Relaxed structures: Ca3AlGa2Si2NbO14

A uniaxial stress strained Ca3AlGa2Si2NbO14 along [100]. Positive strain is tensile. Indices refer to the conventional cell of the ordered crystal (C2). On the hexagonal axes of the simpler crystal in which Al and Ga aren't told apart, [100] is of the type <10-10>. The atoms and the rest of the lattice relaxed, so that the only stress is the imposed one.

Ca3AlGa2Si2NbO14 (C2), -0.5% uniaxial strain along [100], relaxed in r2SCAN:
{"group": "C2", "cell": {"a": 13.92, "b": 8.076, "c": 4.961, "beta": 90.46}, "sites": [["Al", "2b", 0, 0.742, 0.5], ["Ca", "2a", 0, 0.4226, 0], ["Ca", "4c", 0.2127, 0.7887, 0.996], ["Ga", "4c", 0.126, 0.1279, 0.4977], ["Nb", "2a", 0, 0.9954, 0], ["O", "4c", 0.0408, 0.1812, 0.763], ["O", "4c", 0.0679, 0.8426, 0.7544], ["O", "4c", 0.0756, 0.6059, 0.3184], ["O", "4c", 0.1149, 0.9699, 0.2337], ["O", "4c", 0.158, 0.3181, 0.3089], ["O", "4c", 0.1665, 0.4997, 0.7733], ["O", "4c", 0.2386, 0.0841, 0.688], ["Si", "4c", 0.1657, 0.5019, 0.4513]]}

Ca3AlGa2Si2NbO14 (C2), -0.5% uniaxial strain along [100], relaxed in PBEsol:
{"group": "C2", "cell": {"a": 13.886, "b": 8.046, "c": 4.956, "beta": 90.51}, "sites": [["Al", "2b", 0, 0.7451, 0.5], ["Ca", "2a", 0, 0.4231, 0], ["Ca", "4c", 0.2133, 0.7905, 0.9976], ["Ga", "4c", 0.1253, 0.1274, 0.4984], ["Nb", "2a", 0, 0.995, 0], ["O", "4c", 0.0396, 0.1825, 0.7637], ["O", "4c", 0.0698, 0.8435, 0.7566], ["O", "4c", 0.0748, 0.606, 0.3163], ["O", "4c", 0.1139, 0.9656, 0.2376], ["O", "4c", 0.1581, 0.3171, 0.3052], ["O", "4c", 0.1673, 0.4989, 0.7748], ["O", "4c", 0.2383, 0.085, 0.6918], ["Si", "4c", 0.1657, 0.502, 0.4509]]}

Ca3AlGa2Si2NbO14 (C2), +0.5% uniaxial strain along [100], relaxed in r2SCAN:
{"group": "C2", "cell": {"a": 14.06, "b": 8.047, "c": 4.951, "beta": 90.48}, "sites": [["Al", "2b", 0, 0.7415, 0.5], ["Ca", "2a", 0, 0.4229, 0], ["Ca", "4c", 0.2124, 0.7908, 0.9946], ["Ga", "4c", 0.1271, 0.1272, 0.5006], ["Nb", "2a", 0, 0.9956, 0], ["O", "4c", 0.0421, 0.1817, 0.7643], ["O", "4c", 0.0674, 0.8417, 0.7553], ["O", "4c", 0.0758, 0.605, 0.3201], ["O", "4c", 0.1137, 0.9699, 0.2352], ["O", "4c", 0.1584, 0.3174, 0.3094], ["O", "4c", 0.168, 0.5007, 0.7738], ["O", "4c", 0.2391, 0.0837, 0.6899], ["Si", "4c", 0.1659, 0.502, 0.4511]]}

Ca3AlGa2Si2NbO14 (C2), +0.5% uniaxial strain along [100], relaxed in PBEsol:
{"group": "C2", "cell": {"a": 14.026, "b": 8.014, "c": 4.946, "beta": 90.51}, "sites": [["Al", "2b", 0, 0.7447, 0.5], ["Ca", "2a", 0, 0.4234, 0], ["Ca", "4c", 0.2128, 0.7923, 0.9957], ["Ga", "4c", 0.1265, 0.1265, 0.5014], ["Nb", "2a", 0, 0.9954, 0], ["O", "4c", 0.0409, 0.1831, 0.765], ["O", "4c", 0.0693, 0.8428, 0.7573], ["O", "4c", 0.075, 0.6051, 0.3179], ["O", "4c", 0.1127, 0.9656, 0.2388], ["O", "4c", 0.1585, 0.3162, 0.3059], ["O", "4c", 0.1688, 0.5001, 0.7752], ["O", "4c", 0.2389, 0.0845, 0.6939], ["Si", "4c", 0.1659, 0.5021, 0.4507]]}

Ca3AlGa2Si2NbO14 (C2), +1% uniaxial strain along [100], relaxed in r2SCAN:
{"group": "C2", "cell": {"a": 14.13, "b": 8.033, "c": 4.946, "beta": 90.49}, "sites": [["Al", "2b", 0, 0.7411, 0.5], ["Ca", "2a", 0, 0.423, 0], ["Ca", "4c", 0.2122, 0.7918, 0.9939], ["Ga", "4c", 0.1276, 0.1269, 0.5018], ["Nb", "2a", 0, 0.9957, 0], ["O", "4c", 0.0427, 0.1819, 0.7648], ["O", "4c", 0.0672, 0.8412, 0.7558], ["O", "4c", 0.0759, 0.6046, 0.321], ["O", "4c", 0.1131, 0.9699, 0.2359], ["O", "4c", 0.1587, 0.317, 0.3096], ["O", "4c", 0.1688, 0.5012, 0.774], ["O", "4c", 0.2393, 0.0836, 0.6908], ["Si", "4c", 0.1661, 0.5021, 0.4511]]}

Ca3AlGa2Si2NbO14 (C2), +1% uniaxial strain along [100], relaxed in PBEsol:
{"group": "C2", "cell": {"a": 14.095, "b": 8.0, "c": 4.941, "beta": 90.51}, "sites": [["Al", "2b", 0, 0.7444, 0.5], ["Ca", "2a", 0, 0.4236, 0], ["Ca", "4c", 0.2126, 0.7932, 0.9948], ["Ga", "4c", 0.127, 0.1261, 0.5028], ["Nb", "2a", 0, 0.9956, 0], ["O", "4c", 0.0415, 0.1834, 0.7656], ["O", "4c", 0.0691, 0.8423, 0.7577], ["O", "4c", 0.0751, 0.6047, 0.3187], ["O", "4c", 0.1121, 0.9656, 0.2394], ["O", "4c", 0.1588, 0.3158, 0.3062], ["O", "4c", 0.1695, 0.5008, 0.7754], ["O", "4c", 0.2391, 0.0843, 0.6949], ["Si", "4c", 0.1661, 0.5021, 0.4506]]}

Ca3AlGa2Si2NbO14 (C2), +1% uniaxial strain along [100], other dimensions held, relaxed in r2SCAN:
{"group": "C2", "cell": {"a": 14.13, "b": 8.062, "c": 4.956, "beta": 90.47}, "sites": [["Al", "2b", 0, 0.7408, 0.5], ["Ca", "2a", 0, 0.4223, 0], ["Ca", "4c", 0.2121, 0.7918, 0.9947], ["Ga", "4c", 0.1276, 0.1274, 0.5011], ["Nb", "2a", 0, 0.9956, 0], ["O", "4c", 0.0428, 0.1812, 0.7649], ["O", "4c", 0.0668, 0.841, 0.7561], ["O", "4c", 0.0759, 0.6043, 0.3213], ["O", "4c", 0.1133, 0.9708, 0.2354], ["O", "4c", 0.1588, 0.3175, 0.3101], ["O", "4c", 0.1685, 0.5008, 0.7737], ["O", "4c", 0.2394, 0.0839, 0.6897], ["Si", "4c", 0.166, 0.502, 0.4513]]}

Ca3AlGa2Si2NbO14 (C2), +1% uniaxial strain along [100], other dimensions held, relaxed in PBEsol:
{"group": "C2", "cell": {"a": 14.095, "b": 8.029, "c": 4.951, "beta": 90.51}, "sites": [["Al", "2b", 0, 0.7439, 0.5], ["Ca", "2a", 0, 0.4229, 0], ["Ca", "4c", 0.2125, 0.7932, 0.9956], ["Ga", "4c", 0.127, 0.1267, 0.5021], ["Nb", "2a", 0, 0.9954, 0], ["O", "4c", 0.0417, 0.1826, 0.7656], ["O", "4c", 0.0687, 0.8421, 0.758], ["O", "4c", 0.0751, 0.6045, 0.319], ["O", "4c", 0.1124, 0.9666, 0.2388], ["O", "4c", 0.1589, 0.3162, 0.3066], ["O", "4c", 0.1692, 0.5004, 0.7751], ["O", "4c", 0.2392, 0.0846, 0.6938], ["Si", "4c", 0.166, 0.5021, 0.4509]]}
